Relaxed structures from a DFT study of a single Cu adatom on Cu(100) with a quarter monolayer of Cl

They can include metastable forms and reference structures, such as a clean host or a free molecule. Learned potentials proposed many of the starting structures, and made any amorphous part.

A clean slab (Cl4Cu80), relaxed in r2SCAN+rVV10 with the first 32 atoms held:
84
Lattice="10.0709 0 0 0 10.0709 0 0 0 24.2" pbc="T T F"
Cu 0 0 2
Cu 2.518 0 2
Cu 5.035 0 2
Cu 7.553 0 2
Cu 0 2.518 2
Cu 2.518 2.518 2
Cu 5.035 2.518 2
Cu 7.553 2.518 2
Cu 0 5.035 2
Cu 2.518 5.035 2
Cu 5.035 5.035 2
Cu 7.553 5.035 2
Cu 0 7.553 2
Cu 2.518 7.553 2
Cu 5.035 7.553 2
Cu 7.553 7.553 2
Cu 1.259 1.259 3.78
Cu 3.777 1.259 3.78
Cu 6.294 1.259 3.78
Cu 8.812 1.259 3.78
Cu 1.259 3.777 3.78
Cu 3.777 3.777 3.78
Cu 6.294 3.777 3.78
Cu 8.812 3.777 3.78
Cu 1.259 6.294 3.78
Cu 3.777 6.294 3.78
Cu 6.294 6.294 3.78
Cu 8.812 6.294 3.78
Cu 1.259 8.812 3.78
Cu 3.777 8.812 3.78
Cu 6.294 8.812 3.78
Cu 8.812 8.812 3.78
Cu 2.525 2.525 5.563
Cu 5.029 2.525 5.563
Cu 7.56 2.525 5.563
Cu 10.064 2.525 5.563
Cu 2.525 5.029 5.563
Cu 5.029 5.029 5.563
Cu 7.56 5.029 5.563
Cu 10.064 5.029 5.563
Cu 2.525 7.56 5.563
Cu 5.029 7.56 5.563
Cu 7.56 7.56 5.563
Cu 10.064 7.56 5.563
Cu 2.525 10.064 5.563
Cu 5.029 10.064 5.563
Cu 7.56 10.064 5.563
Cu 10.064 10.064 5.563
Cu 1.259 1.259 7.303
Cu 3.777 1.259 7.348
Cu 6.294 1.259 7.303
Cu 8.812 1.259 7.348
Cu 1.259 3.777 7.348
Cu 6.294 3.777 7.348
Cu 1.259 6.294 7.303
Cu 3.777 6.294 7.348
Cu 6.294 6.294 7.303
Cu 8.812 6.294 7.348
Cu 1.259 8.812 7.348
Cu 6.294 8.812 7.348
Cu 3.777 3.777 7.411
Cu 8.812 3.777 7.411
Cu 3.777 8.812 7.411
Cu 8.812 8.812 7.411
Cu 2.529 2.529 9.11
Cu 5.024 2.529 9.11
Cu 7.564 2.529 9.11
Cu 10.06 2.529 9.11
Cu 2.529 5.024 9.11
Cu 5.024 5.024 9.11
Cu 7.564 5.024 9.11
Cu 10.06 5.024 9.11
Cu 2.529 7.564 9.11
Cu 5.024 7.564 9.11
Cu 7.564 7.564 9.11
Cu 10.06 7.564 9.11
Cu 2.529 10.06 9.11
Cu 5.024 10.06 9.11
Cu 7.564 10.06 9.11
Cu 10.06 10.06 9.11
Cl 1.259 1.259 10.775
Cl 6.294 1.259 10.775
Cl 1.259 6.294 10.775
Cl 6.294 6.294 10.775

A clean slab (Cl4Cu80), relaxed in PBEsol with the first 32 atoms held:
84
Lattice="10.08 0 0 0 10.08 0 0 0 24.2218" pbc="T T F"
Cu 0 0 2.002
Cu 2.52 0 2.002
Cu 5.04 0 2.002
Cu 7.56 0 2.002
Cu 0 2.52 2.002
Cu 2.52 2.52 2.002
Cu 5.04 2.52 2.002
Cu 7.56 2.52 2.002
Cu 0 5.04 2.002
Cu 2.52 5.04 2.002
Cu 5.04 5.04 2.002
Cu 7.56 5.04 2.002
Cu 0 7.56 2.002
Cu 2.52 7.56 2.002
Cu 5.04 7.56 2.002
Cu 7.56 7.56 2.002
Cu 1.26 1.26 3.784
Cu 3.78 1.26 3.784
Cu 6.3 1.26 3.784
Cu 8.82 1.26 3.784
Cu 1.26 3.78 3.784
Cu 3.78 3.78 3.784
Cu 6.3 3.78 3.784
Cu 8.82 3.78 3.784
Cu 1.26 6.3 3.784
Cu 3.78 6.3 3.784
Cu 6.3 6.3 3.784
Cu 8.82 6.3 3.784
Cu 1.26 8.82 3.784
Cu 3.78 8.82 3.784
Cu 6.3 8.82 3.784
Cu 8.82 8.82 3.784
Cu 2.527 2.527 5.565
Cu 5.033 2.527 5.565
Cu 7.567 2.527 5.565
Cu 10.073 2.527 5.565
Cu 2.527 5.033 5.565
Cu 5.033 5.033 5.565
Cu 7.567 5.033 5.565
Cu 10.073 5.033 5.565
Cu 2.527 7.567 5.565
Cu 5.033 7.567 5.565
Cu 7.567 7.567 5.565
Cu 10.073 7.567 5.565
Cu 2.527 10.073 5.565
Cu 5.033 10.073 5.565
Cu 7.567 10.073 5.565
Cu 10.073 10.073 5.565
Cu 1.26 1.26 7.305
Cu 3.78 1.26 7.348
Cu 6.3 1.26 7.305
Cu 8.82 1.26 7.348
Cu 1.26 3.78 7.348
Cu 6.3 3.78 7.348
Cu 1.26 6.3 7.305
Cu 3.78 6.3 7.348
Cu 6.3 6.3 7.305
Cu 8.82 6.3 7.348
Cu 1.26 8.82 7.348
Cu 6.3 8.82 7.348
Cu 3.78 3.78 7.415
Cu 8.82 3.78 7.415
Cu 3.78 8.82 7.415
Cu 8.82 8.82 7.415
Cu 2.529 2.529 9.11
Cu 5.031 2.529 9.11
Cu 7.569 2.529 9.11
Cu 10.071 2.529 9.11
Cu 2.529 5.031 9.11
Cu 5.031 5.031 9.11
Cu 7.569 5.031 9.11
Cu 10.071 5.031 9.11
Cu 2.529 7.569 9.11
Cu 5.031 7.569 9.11
Cu 7.569 7.569 9.11
Cu 10.071 7.569 9.11
Cu 2.529 10.071 9.11
Cu 5.031 10.071 9.11
Cu 7.569 10.071 9.11
Cu 10.071 10.071 9.11
Cl 1.26 1.26 10.739
Cl 6.3 1.26 10.739
Cl 1.26 6.3 10.739
Cl 6.3 6.3 10.739

A clean slab (Cl4Cu80), relaxed in RPBE with the first 32 atoms held:
84
Lattice="10.3891 0 0 0 10.3891 0 0 0 24.9647" pbc="T T F"
Cu 0 0 2.063
Cu 2.597 0 2.063
Cu 5.194 0 2.063
Cu 7.792 0 2.063
Cu 0 2.597 2.063
Cu 2.597 2.597 2.063
Cu 5.194 2.597 2.063
Cu 7.792 2.597 2.063
Cu 0 5.194 2.063
Cu 2.597 5.194 2.063
Cu 5.194 5.194 2.063
Cu 7.792 5.194 2.063
Cu 0 7.792 2.063
Cu 2.597 7.792 2.063
Cu 5.194 7.792 2.063
Cu 7.792 7.792 2.063
Cu 1.299 1.299 3.9
Cu 3.896 1.299 3.9
Cu 6.493 1.299 3.9
Cu 9.091 1.299 3.9
Cu 1.299 3.896 3.9
Cu 3.896 3.896 3.9
Cu 6.493 3.896 3.9
Cu 9.091 3.896 3.9
Cu 1.299 6.493 3.9
Cu 3.896 6.493 3.9
Cu 6.493 6.493 3.9
Cu 9.091 6.493 3.9
Cu 1.299 9.091 3.9
Cu 3.896 9.091 3.9
Cu 6.493 9.091 3.9
Cu 9.091 9.091 3.9
Cu 2.605 2.605 5.735
Cu 5.187 2.605 5.735
Cu 7.8 2.605 5.735
Cu 10.382 2.605 5.735
Cu 2.605 5.187 5.735
Cu 5.187 5.187 5.735
Cu 7.8 5.187 5.735
Cu 10.382 5.187 5.735
Cu 2.605 7.8 5.735
Cu 5.187 7.8 5.735
Cu 7.8 7.8 5.735
Cu 10.382 7.8 5.735
Cu 2.605 10.382 5.735
Cu 5.187 10.382 5.735
Cu 7.8 10.382 5.735
Cu 10.382 10.382 5.735
Cu 1.299 1.299 7.525
Cu 6.493 1.299 7.525
Cu 1.299 6.493 7.525
Cu 6.493 6.493 7.525
Cu 3.896 1.299 7.577
Cu 9.091 1.299 7.577
Cu 1.299 3.896 7.577
Cu 3.896 3.896 7.645
Cu 6.493 3.896 7.577
Cu 9.091 3.896 7.645
Cu 3.896 6.493 7.577
Cu 9.091 6.493 7.577
Cu 1.299 9.091 7.577
Cu 3.896 9.091 7.645
Cu 6.493 9.091 7.577
Cu 9.091 9.091 7.645
Cu 2.606 2.606 9.382
Cu 5.186 2.606 9.382
Cu 7.8 2.606 9.382
Cu 10.381 2.606 9.382
Cu 2.606 5.186 9.382
Cu 5.186 5.186 9.382
Cu 7.8 5.186 9.382
Cu 10.381 5.186 9.382
Cu 2.606 7.8 9.382
Cu 5.186 7.8 9.382
Cu 7.8 7.8 9.382
Cu 10.381 7.8 9.382
Cu 2.606 10.381 9.382
Cu 5.186 10.381 9.382
Cu 7.8 10.381 9.382
Cu 10.381 10.381 9.382
Cl 1.299 1.299 11.115
Cl 6.493 1.299 11.115
Cl 1.299 6.493 11.115
Cl 6.493 6.493 11.115
